Relaxed surfaces of BCdNaS3 (Cc)

Miller indices refer to the conventional cell with roughly a = 6.3 Å, b = 10.8 Å, c = 8.0 Å, beta = 117.3°. A slab's termination, or an adsorbate's site, needn't be the most stable one. Unless it was free, the lattice is the bulk crystal's, which may come from another functional.

A (001) slab (4 B, 4 Cd, 4 Na and 12 S atoms), relaxed in r2SCAN+rVV10 with the first 9 atoms held:
24
Lattice="6.2945 0 0 -3.1031 5.4764 0 0 0 27.7916" pbc="T T F"
S -0.254 1.384 12.315
S 3.283 3.796 12.609
B 2.211 5.229 12.791
Cd 2.146 1.635 13.136
S 0.485 5.032 13.296
Na -1.184 2.986 14.495
S 2.27 2.076 15.858
S 5.728 0.865 16.152
B 1.209 0.639 16.334
Na -0.455 5.057 7.667
S 0.708 2.909 8.752
S 3.513 4.303 8.765
B 2.495 2.823 9.089
S 3.201 1.25 9.657
Cd 5.734 0.967 9.784
Na -0.813 4.163 10.983
S -1.212 4.513 16.822
Cd 1.359 4.26 16.893
Na 4.153 1.878 18.227
S 1.693 4.692 19.402
Cd -2.086 4.91 19.8
S 2.07 1.649 19.919
B 0.944 3.05 19.887
S -0.78 2.877 20.358

A (010) slab (4 B, 4 Cd, 4 Na and 12 S atoms), relaxed in r2SCAN+rVV10 with the first 12 atoms held:
24
Lattice="6.3385 0 0 -2.6014 7.0854 0 0 0 26.0833" pbc="T T F"
B 0.026 0.068 11.045
S 1.195 3.428 11.247
S -0.8 6.677 11.238
Cd -1.244 3.955 11.354
S 5.325 0.573 12.437
Na 2.717 1.772 12.848
Na 1.416 5.315 13.235
S 4.024 4.116 13.646
Cd 0.057 0.412 14.73
S 0.5 3.135 14.845
S -0.105 6.971 14.836
B -1.275 3.61 15.038
Na -0.603 2.355 8.043
S 1.22 4.271 8.108
S 3.216 7.028 9.32
Cd 0.831 6.392 9.444
S 3.669 2.886 9.575
B 1.995 3.592 9.616
B 3.296 0.05 16.468
S 2.368 6.429 16.508
Cd 2.132 2.85 16.639
S 4.516 3.485 16.763
S 2.521 0.729 17.975
Na -1.903 5.897 18.04

A (001) slab (8 B, 8 Cd, 8 Na and 24 S atoms), relaxed in r2SCAN+rVV10 with the first 22 atoms held:
48
Lattice="6.3385 0 0 0 10.8769 0 0 0 28.9907" pbc="T T F"
S 1.068 0.916 12.315
S 4.237 6.354 12.315
S 1.763 4.513 12.609
S 4.932 9.952 12.609
B 5.631 0.723 12.791
B 2.462 6.161 12.791
Cd 5.662 4.407 13.136
Cd 2.493 9.846 13.136
S 4.592 2.115 13.296
S 1.422 7.553 13.296
Na 1.984 2.526 14.495
Na 5.153 7.964 14.495
S 6.106 4.523 15.858
S 2.937 9.961 15.858
S 0.462 0.925 16.152
S 3.632 6.363 16.152
B 4.331 4.716 16.334
B 1.161 10.154 16.334
Cd 4.362 1.031 16.678
Cd 1.192 6.47 16.678
S 3.291 3.323 16.839
S 0.122 8.762 16.839
Na 0.926 8.504 7.638
S 2.891 0.941 8.782
S 2.26 4.553 8.77
S 6.08 6.419 8.91
S 5.443 10.054 8.91
B 0.516 4.791 9.207
B 3.638 10.226 9.165
Cd 0.497 1.19 9.488
Cd 3.662 6.448 9.53
S 2.651 8.785 9.73
S 5.823 3.443 9.855
Na 3.222 2.885 10.736
Na 0.03 8.312 10.894
Na 0.562 2.89 18.037
Na 3.569 8.298 18.153
S 4.85 0.656 19.335
S 1.677 6.215 19.326
Cd 3.201 4.214 19.431
Cd 0.038 9.436 19.475
B 3.093 0.524 19.927
B 6.272 5.994 19.863
S 5.609 4.3 20.031
S 5.199 7.377 20.24
S 2.4 9.77 20.189
S 2.187 2.05 20.326
Na 6.035 2.011 21.378

A (11-2) slab (6 B, 6 Cd, 6 Na and 18 S atoms), relaxed in r2SCAN+rVV10 with the first 14 atoms held:
36
Lattice="6.2945 0 0 1.7933 10.4816 0 0 0 25.7304" pbc="T T F"
Cd 4.397 1.018 10.916
Na 3.181 8.056 11.112
Cd 6.659 5.493 11.618
S 4.139 5.433 11.891
S 7.327 9.551 11.989
S 1.684 3.623 12.619
B 3.46 3.913 12.6
Na 1.067 0.941 12.831
B 6.255 8.617 13.092
S 4.52 2.533 13.221
S 4.528 9.104 13.331
S 6.982 7.094 13.844
Cd 3.087 7.464 14.618
Na 6.373 4.021 14.814
Na 4.242 1.403 7.557
S 2.024 2.927 7.751
S 7.035 9.289 7.778
Cd 3.104 9.319 8.413
S 4.669 7.449 8.722
B 6.443 7.848 8.735
B 1.174 2.122 9.078
Na 3.58 4.832 9.121
S 5.746 2.614 9.495
S 1.291 6.71 9.574
S 1.958 0.699 10.066
Cd 3.487 1.404 15.367
S 0.928 1.291 15.683
S 4.261 5.484 15.806
B 1.982 10.147 16.323
S 6.492 10.058 16.475
Na 6.42 7.371 16.725
S 2.954 8.747 16.846
B 3.215 4.475 16.865
S 1.462 4.899 17.17
Cd 6.297 2.919 17.459
S 3.831 2.927 17.646

A (11-1) slab (6 B, 6 Cd, 6 Na and 18 S atoms), relaxed in r2SCAN+rVV10 with the first 16 atoms held:
36
Lattice="6.2945 0 0 -1.3098 7.4333 0 0 0 30.2948" pbc="T T F"
S 1.417 6.29 11.99
Na 4.258 4.716 12.445
Na 4.579 0.941 12.63
S 2.43 2.673 12.646
S -0.368 2.955 14.033
B 1.358 2.413 14.068
Cd 0.453 6.404 14.346
S 4.227 6.487 14.613
S 2.085 1.467 15.479
Cd 4.485 2.173 15.966
B 3.548 5.522 15.984
S 1.772 5.28 16.144
S 4.609 4.634 17.21
Na 1.155 3.06 17.665
S 5.621 1.017 17.867
Na 0.166 6.718 17.85
S 4.92 2.352 7.372
Na 1.471 2.327 7.454
S 2.842 4.355 8.676
B 4.362 3.353 8.807
S 2.328 0.343 9.21
Cd 4.842 0.585 9.214
S 5.246 3.175 10.421
Cd 1.386 3.873 10.676
B 0.333 7.074 10.701
S 4.854 6.898 10.946
S 2.802 1.384 19.081
B 4.496 0.789 19.254
Cd 3.654 4.657 19.585
S 1.152 4.797 19.899
S 3.755 7.331 20.748
Cd 1.024 0.917 20.759
B 0.444 3.852 21.287
S 4.97 4.066 21.606
Na 3.967 1.819 22.479
S 1.313 2.719 22.466
